Relaxed surfaces of Pt7Te13 (P3)

Miller indices refer to the conventional cell with roughly a = 10.6 Å, c = 5.4 Å. A slab's termination, or an adsorbate's site, needn't be the most stable one. Unless it was free, the lattice is the bulk crystal's, which may come from another functional.

A (0001) slab (14 Pt and 26 Te atoms), relaxed in r2SCAN+rVV10 with the first 20 atoms held:
40
Lattice="10.6275 0 0 -5.3138 9.2037 0 0 0 22.3582" pbc="T T F"
Te 6.081 0.866 5.872
Te -0.742 2.199 5.875
Te 3.024 3.505 5.872
Te 6.837 4.833 5.872
Te 3.78 7.462 5.875
Te -3.038 8.746 5.875
Pt 0.777 3.89 7.247
Pt -2.334 6.586 7.247
Pt 1.557 7.932 7.247
Pt 0 0 7.299
Pt 3.801 1.293 7.265
Pt 7.607 2.645 7.265
Pt 4.533 5.265 7.265
Te -1.457 4.45 8.526
Te 2.188 5.717 8.526
Te -0.731 8.24 8.526
Te 5.314 3.068 8.603
Te 8.385 0.504 8.656
Te 1.558 1.69 8.656
Te 5.999 7.009 8.656
Te 6.079 0.842 11.24
Te -0.767 2.198 11.198
Te 3.003 3.518 11.24
Te 6.859 4.844 11.24
Te 3.794 7.44 11.198
Te -3.026 8.769 11.198
Pt 0 0 12.55
Pt 3.792 1.311 12.565
Pt 7.596 2.629 12.565
Pt 0.782 3.895 12.608
Pt 4.553 5.264 12.565
Pt -2.332 6.579 12.608
Pt 1.55 7.934 12.608
Te -1.463 4.428 13.898
Te 2.21 5.722 13.898
Te -0.747 8.257 13.898
Te 8.402 0.481 13.963
Te 1.529 1.687 13.963
Te 5.314 3.068 13.952
Te 6.01 7.036 13.963

A (0001) slab with H added as an adsorbate (1 H, 14 Pt and 26 Te atoms), relaxed in r2SCAN+rVV10 with the first 20 atoms held:
41
Lattice="10.6275 0 0 -5.3138 9.2037 0 0 0 22.3582" pbc="T T F"
Te 6.081 0.866 5.872
Te -0.742 2.199 5.875
Te 3.024 3.505 5.872
Te 6.837 4.833 5.872
Te 3.78 7.462 5.875
Te -3.038 8.746 5.875
Pt 0.777 3.89 7.247
Pt -2.334 6.586 7.247
Pt 1.557 7.932 7.247
Pt 0 0 7.299
Pt 3.801 1.293 7.265
Pt 7.607 2.645 7.265
Pt 4.533 5.265 7.265
Te -1.457 4.45 8.526
Te 2.188 5.717 8.526
Te -0.731 8.24 8.526
Te 5.314 3.068 8.603
Te 8.385 0.504 8.656
Te 1.558 1.69 8.656
Te 5.999 7.009 8.656
Te -3.036 8.782 11.148
Te 6.109 0.81 11.21
Te -0.748 2.178 11.182
Te 3.004 3.492 11.247
Te 6.816 4.797 11.181
Te 3.828 7.426 11.219
H -1.083 6.301 11.463
Pt -2.285 6.553 12.45
Pt 3.821 1.278 12.53
Pt 7.611 2.608 12.532
Pt -5.278 9.194 12.539
Pt 0.811 3.856 12.629
Pt 4.564 5.232 12.555
Pt 1.613 7.931 12.615
Te -1.461 4.421 13.849
Te -0.72 8.228 13.827
Te 5.334 3.036 13.926
Te 2.231 5.706 13.886
Te 8.451 0.502 13.961
Te 1.573 1.64 13.964
Te 6.068 7.003 13.972

A (0001) slab with H added as an adsorbate (1 H, 14 Pt and 26 Te atoms), relaxed in r2SCAN+rVV10 with the first 20 atoms held:
41
Lattice="10.6275 0 0 -5.3138 9.2037 0 0 0 22.3582" pbc="T T F"
Te 8.393 0.491 5.897
Te 1.543 1.69 5.897
Te 5.314 3.068 5.926
Te 6.006 7.023 5.897
Te -1.459 4.429 5.977
Te 2.208 5.726 5.977
Te -0.749 8.253 5.977
Pt 0 0 7.294
Pt 3.796 1.304 7.31
Pt 7.6 2.636 7.31
Pt 0.791 3.892 7.265
Pt 4.545 5.264 7.31
Pt -2.338 6.573 7.265
Pt 1.547 7.942 7.265
Te 6.091 0.857 8.643
Te 3.01 3.501 8.643
Te 6.84 4.846 8.643
Te -0.75 2.193 8.656
Te 3.79 7.458 8.656
Te -3.04 8.757 8.656
Te 8.381 0.617 11.197
Te 1.538 1.806 11.245
Te 5.929 7.081 11.206
Te 5.295 3.133 11.295
Te -1.507 4.529 11.387
Te 2.183 5.779 11.387
Te -0.756 8.333 11.377
Pt -0.04 0.068 12.58
Pt 3.79 1.371 12.649
Pt 7.586 2.722 12.633
Pt 4.509 5.327 12.638
Pt -2.388 6.673 12.629
Pt 1.555 8.019 12.622
Pt 0.743 3.976 12.727
H 0.337 5.124 13.724
Te 6.078 0.931 14.019
Te -0.785 2.213 14.032
Te 6.808 4.911 14.023
Te 3.756 7.532 14.009
Te -3.081 8.82 13.999
Te 3.041 3.553 14.052
